Relaxed structures: Fm-3m Ag(100) on I4/mmm Ba2PbO4(001)

9 cells of Ag(100) on 4 of Ba2PbO4(001), with [01-1] along [010]; the film is strained by −0.5% and −0.5% in the plane and +0.6% along its normal. The learned potential PET-MAD placed the film on the substrate, for up to three pairs of terminations. DFT then relaxed up to 6 Å on each side of the interface, with the rest of the substrate held and the rest of the film rigid, and the same atoms of each slab alone.

The interface (Ag54Ba24O48Pb12), relaxed in r2SCAN+rVV10:
138
Lattice="8.6206 0 0 0 8.6206 0 0 0 44.8" pbc="T T F"
O 4.304 0.004 7.25
O 8.615 0.004 7.25
O 4.304 4.314 7.25
O 8.615 4.314 7.25
Ba 2.155 2.153 7.467
Ba 6.465 2.153 7.467
Ba 2.155 6.463 7.467
Ba 6.465 6.463 7.467
Pb 4.308 0.002 9.377
Pb 8.619 0.002 9.377
O 4.3 2.157 9.367
O 8.61 2.157 9.367
O 2.152 4.306 9.369
Pb 4.308 4.312 9.377
O 6.463 4.306 9.369
Pb 8.619 4.312 9.377
O 4.3 6.467 9.367
O 8.61 6.467 9.367
O 2.152 8.616 9.369
O 6.463 8.616 9.369
Ba 2.148 2.151 11.3
Ba 6.458 2.151 11.3
Ba 2.148 6.462 11.3
Ba 6.458 6.462 11.3
O 4.309 0.007 11.534
O 8.619 0.007 11.534
O 4.309 4.317 11.534
O 8.619 4.317 11.534
O 2.155 2.155 13.833
O 6.466 2.155 13.833
O 2.155 6.466 13.833
O 6.466 6.466 13.833
Ba 0 0 14.076
Ba 4.31 0 14.076
Ba 0 4.31 14.076
Ba 4.31 4.31 14.076
O 2.155 0 15.994
O 6.466 0 15.994
O 0 2.155 15.994
Pb 2.155 2.155 15.994
O 4.31 2.155 15.994
Pb 6.466 2.155 15.994
O 2.155 4.31 15.994
O 6.466 4.31 15.994
O 0 6.466 15.994
Pb 2.155 6.466 15.994
O 4.31 6.466 15.994
Pb 6.466 6.466 15.994
Ba 0 0 17.911
Ba 4.31 0 17.911
Ba 0 4.31 17.911
Ba 4.31 4.31 17.911
O 2.155 2.155 18.155
O 6.466 2.155 18.155
O 2.155 6.466 18.155
O 6.466 6.466 18.155
O 8.565 0.207 20.464
O 8.539 4.103 20.466
O 4.41 4.39 20.462
O 4.383 8.54 20.462
Ba 2.108 2.149 20.692
Ba 6.497 2.157 20.697
Ba 2.222 6.47 20.686
Ba 6.418 6.46 20.694
O 8.612 6.464 22.367
O 2.161 0.003 22.512
O 2.161 4.306 22.485
Pb 0.008 0.001 22.626
O 4.32 2.154 22.587
Pb 0.008 4.306 22.627
Pb 4.316 4.313 22.634
Pb 4.315 8.616 22.633
O 4.348 6.465 22.689
O 6.472 0.014 22.761
O 6.472 4.29 22.79
O 8.617 2.153 22.909
Ba 2.141 6.462 24.435
Ba 6.351 2.139 24.55
Ba 2.22 2.163 24.517
Ba 6.608 6.466 24.521
O 4.182 0.117 24.806
O 4.143 4.197 24.806
O 0.139 4.63 24.781
O 0.106 8.295 24.782
Ag 0.649 4.93 27.095
Ag 3.735 4.926 27.069
Ag 0.642 8.018 27.087
Ag 3.733 8.013 27.067
Ag 0.738 2.162 27.506
Ag 3.679 2.16 27.5
Ag 6.5 5.002 27.509
Ag 6.498 7.94 27.508
Ag 6.526 2.162 27.667
Ag 2.194 6.473 28.99
Ag 2.202 0.621 29.308
Ag 2.204 3.701 29.309
Ag 4.956 6.471 29.303
Ag 8.042 6.473 29.316
Ag 5.025 0.679 29.456
Ag 7.998 0.674 29.457
Ag 5.026 3.643 29.456
Ag 7.999 3.649 29.458
Ag 0.795 2.161 31.41
Ag 3.603 2.161 31.408
Ag 6.512 2.161 31.429
Ag 0.795 5.066 31.41
Ag 3.606 5.066 31.411
Ag 6.507 5.067 31.409
Ag 0.794 7.877 31.411
Ag 3.606 7.877 31.411
Ag 6.506 7.875 31.408
Ag 2.2 0.724 33.485
Ag 5.073 0.724 33.485
Ag 7.947 0.724 33.485
Ag 2.2 3.598 33.485
Ag 5.073 3.598 33.485
Ag 7.947 3.598 33.485
Ag 2.2 6.471 33.485
Ag 5.073 6.471 33.485
Ag 7.947 6.471 33.485
Ag 0.761 2.159 35.545
Ag 3.635 2.159 35.545
Ag 6.508 2.159 35.545
Ag 0.761 5.033 35.545
Ag 3.635 5.033 35.545
Ag 6.508 5.033 35.545
Ag 0.761 7.907 35.545
Ag 3.635 7.907 35.545
Ag 6.508 7.907 35.545
Ag 2.197 0.724 37.567
Ag 5.07 0.724 37.567
Ag 7.944 0.724 37.567
Ag 2.197 3.598 37.567
Ag 5.07 3.598 37.567
Ag 7.944 3.598 37.567
Ag 2.197 6.471 37.567
Ag 5.07 6.471 37.567
Ag 7.944 6.471 37.567

The strained slab of Fm-3m Ag(100) alone (Ag54), relaxed in r2SCAN+rVV10:
54
Lattice="8.6206 0 0 0 8.6206 0 0 0 24" pbc="T T F"
Ag 0.763 2.158 6.908
Ag 3.636 2.158 6.908
Ag 6.51 2.158 6.908
Ag 0.763 5.032 6.908
Ag 3.636 5.032 6.908
Ag 6.51 5.032 6.908
Ag 0.763 7.905 6.908
Ag 3.636 7.905 6.908
Ag 6.51 7.905 6.908
Ag 2.2 0.721 8.906
Ag 5.074 0.721 8.906
Ag 7.947 0.721 8.906
Ag 2.2 3.595 8.906
Ag 5.074 3.595 8.906
Ag 7.947 3.595 8.906
Ag 2.2 6.468 8.906
Ag 5.074 6.468 8.906
Ag 7.947 6.468 8.906
Ag 0.764 2.158 10.951
Ag 3.637 2.158 10.951
Ag 6.511 2.158 10.951
Ag 0.764 5.031 10.951
Ag 3.637 5.031 10.951
Ag 6.511 5.031 10.951
Ag 0.764 7.905 10.951
Ag 3.637 7.905 10.951
Ag 6.511 7.905 10.951
Ag 2.201 0.721 13.025
Ag 5.075 0.721 13.025
Ag 7.948 0.721 13.025
Ag 2.201 3.595 13.025
Ag 5.075 3.595 13.025
Ag 7.948 3.595 13.025
Ag 2.201 6.468 13.025
Ag 5.075 6.468 13.025
Ag 7.948 6.468 13.025
Ag 0.762 2.156 15.085
Ag 3.636 2.156 15.085
Ag 6.51 2.156 15.085
Ag 0.762 5.03 15.085
Ag 3.636 5.03 15.085
Ag 6.51 5.03 15.085
Ag 0.762 7.903 15.085
Ag 3.636 7.903 15.085
Ag 6.51 7.903 15.085
Ag 2.199 0.721 17.107
Ag 5.072 0.721 17.107
Ag 7.946 0.721 17.107
Ag 2.199 3.595 17.107
Ag 5.072 3.595 17.107
Ag 7.946 3.595 17.107
Ag 2.199 6.468 17.107
Ag 5.072 6.468 17.107
Ag 7.946 6.468 17.107
